Relaxed surfaces of PtAg3 (I4/mmm)

Miller indices refer to the conventional cell with roughly a = 4.1 Å, c = 8.0 Å. A slab's termination, or an adsorbate's site, needn't be the most stable one. Unless it was free, the lattice is the bulk crystal's, which may come from another functional.

A (112) slab (21 Ag and 7 Pt atoms), relaxed in r2SCAN:
28
Lattice="4.9281 0 0 0 5.775 0 0 0 28.4395" pbc="T T F"
Ag 1.652 0 7.182
Ag 4.131 1.47 7.176
Ag 4.131 4.305 7.176
Pt 1.673 2.887 7.3
Pt 4.907 0 9.517
Ag 2.459 1.433 9.547
Ag 2.459 4.342 9.547
Ag 4.908 2.887 9.557
Ag 3.237 0 11.879
Ag 0.767 1.44 11.876
Pt 3.232 2.887 11.887
Ag 0.767 4.335 11.876
Pt 1.544 0 14.22
Ag 4.008 1.442 14.22
Ag 1.544 2.887 14.22
Ag 4.008 4.333 14.22
Ag 4.78 0 16.561
Ag 2.321 1.44 16.564
Pt 4.784 2.887 16.553
Ag 2.321 4.335 16.564
Pt 3.11 0 18.923
Ag 0.63 1.433 18.893
Ag 3.109 2.887 18.882
Ag 0.63 4.342 18.893
Pt 1.416 2.887 21.139
Ag 1.437 0 21.258
Ag 3.886 1.47 21.264
Ag 3.886 4.305 21.264

A (213) slab (42 Ag and 14 Pt atoms), relaxed in r2SCAN:
56
Lattice="9.131 0 0 -1.8262 9.6855 0 0 0 24.9418" pbc="T T F"
Ag 7.444 6.504 7.372
Ag 0.028 4.198 7.704
Ag -0.843 9.159 7.653
Pt 1.888 2.107 8.112
Pt 0.947 6.93 8.103
Ag 2.727 4.779 8.312
Ag 1.836 9.608 8.305
Ag 4.574 2.625 8.679
Ag 3.665 7.463 8.669
Ag 6.395 0.458 9.019
Ag 5.481 5.288 9.03
Pt 6.346 7.984 9.434
Pt 7.242 3.127 9.46
Ag -0.074 0.993 9.742
Ag -0.923 5.767 9.905
Ag -0.029 8.482 10.24
Ag 0.913 3.617 10.272
Ag 2.752 1.441 10.621
Ag 1.853 6.291 10.634
Pt 2.754 8.981 10.945
Pt 3.671 4.15 10.96
Ag 5.478 1.97 11.331
Ag 4.577 6.82 11.335
Ag 6.373 4.658 11.727
Ag 5.469 9.505 11.688
Ag 8.201 2.485 12.081
Ag 7.295 7.325 12.109
Pt 0.894 0.329 12.437
Pt 0.019 5.159 12.505
Ag 0.923 7.847 12.833
Ag 1.843 3.003 12.861
Ag 3.671 0.83 13.214
Ag 2.749 5.668 13.254
Ag 4.566 3.517 13.611
Ag 3.641 8.352 13.607
Pt 6.373 1.338 13.982
Pt 5.464 6.192 13.997
Ag 7.292 4.046 14.32
Ag 6.365 8.881 14.307
Ag 0 1.87 14.669
Ag -0.884 6.691 14.702
Ag 0.01 9.406 15.037
Ag 0.987 4.494 15.2
Pt 2.802 2.36 15.482
Pt 1.872 7.188 15.508
Ag 4.563 0.199 15.912
Ag 3.649 5.029 15.923
Ag 5.47 2.862 16.263
Ag 4.553 7.71 16.273
Ag 7.317 0.708 16.63
Ag 6.382 5.564 16.637
Pt 8.156 3.38 16.829
Pt 7.271 8.243 16.839
Ag 0.885 1.289 17.238
Ag -0.07 6.014 17.289
Ag 0.774 8.669 17.57

A (101) slab (24 Ag and 8 Pt atoms), relaxed in r2SCAN:
32
Lattice="4.0835 0 0 0 8.9704 0 0 0 28.9435" pbc="T T F"
Ag 0 3.5 7.379
Ag 0 0.781 8.149
Ag 2.042 5.384 8.156
Pt 2.042 2.591 9.013
Pt 0 7.073 9.081
Ag 2.042 8.839 9.831
Ag 0 4.396 9.966
Ag 0 1.676 10.825
Ag 2.042 6.185 10.866
Ag 0 7.972 11.747
Ag 2.042 3.466 11.76
Pt 2.042 0.765 12.639
Pt 0 5.248 12.672
Ag 0 2.54 13.559
Ag 2.042 7.033 13.566
Ag 2.042 4.321 14.48
Ag 0 8.811 14.464
Ag 2.042 1.622 15.384
Ag 0 6.098 15.378
Pt 0 3.396 16.304
Pt 2.042 7.884 16.272
Ag 0 0.696 17.184
Ag 2.042 5.16 17.196
Ag 2.042 2.485 18.119
Ag 0 6.946 18.077
Ag 2.042 8.735 18.978
Ag 0 4.293 19.112
Pt 0 1.57 19.93
Pt 2.042 6.059 19.862
Ag 2.042 3.38 20.794
Ag 0 7.748 20.787
Ag 2.042 0.661 21.564

A (111) slab (48 Ag and 16 Pt atoms), relaxed in r2SCAN:
64
Lattice="5.775 0 0 0 16.986 0 0 0 25.2619" pbc="T T F"
Ag 1.445 6.052 7.321
Ag 4.33 6.052 7.321
Ag 2.887 12.13 7.871
Ag 0 3.708 7.954
Pt 0 12.088 8.041
Pt 2.887 3.779 8.062
Ag 1.432 9.763 8.467
Ag 4.343 9.763 8.467
Ag 1.473 1.406 8.583
Ag 4.302 1.406 8.583
Pt 0 7.484 9.22
Ag 0 16.046 9.194
Ag 2.887 7.485 9.255
Pt 2.887 16.092 9.32
Ag 1.458 13.694 9.761
Ag 4.317 13.694 9.761
Ag 1.433 5.151 10.021
Ag 4.342 5.151 10.021
Pt 2.887 11.248 10.502
Ag 0 11.238 10.579
Pt 0 2.768 10.659
Ag 2.887 2.779 10.702
Ag 1.443 8.874 11.24
Ag 4.332 8.874 11.24
Ag 1.435 0.424 11.308
Ag 4.34 0.424 11.308
Pt 0 15 11.873
Ag 2.887 15.003 11.905
Ag 0 6.538 12.032
Pt 2.887 6.536 12.029
Ag 1.454 12.65 12.535
Ag 4.321 12.65 12.535
Ag 1.434 4.165 12.727
Ag 4.341 4.165 12.727
Pt 0 10.279 13.233
Ag 2.887 10.277 13.23
Ag 0 1.812 13.357
Pt 2.887 1.815 13.389
Ag 1.444 7.941 14.022
Ag 4.331 7.941 14.022
Ag 1.452 16.391 13.954
Ag 4.323 16.391 13.954
Ag 0 14.036 14.56
Pt 2.887 14.047 14.603
Ag 2.887 5.577 14.683
Pt 0 5.567 14.76
Ag 1.454 11.664 15.241
Ag 4.321 11.664 15.241
Ag 1.43 3.121 15.501
Ag 4.345 3.121 15.501
Pt 0 0.722 15.941
Ag 0 9.329 16.007
Pt 2.887 9.331 16.042
Ag 2.887 0.769 16.068
Ag 1.414 15.409 16.679
Ag 4.361 15.409 16.679
Ag 1.456 7.052 16.795
Ag 4.319 7.052 16.795
Pt 2.887 4.727 17.22
Pt 0 13.036 17.2
Ag 2.887 13.107 17.308
Ag 0 4.685 17.391
Ag 1.443 10.763 17.941
Ag 4.332 10.763 17.941
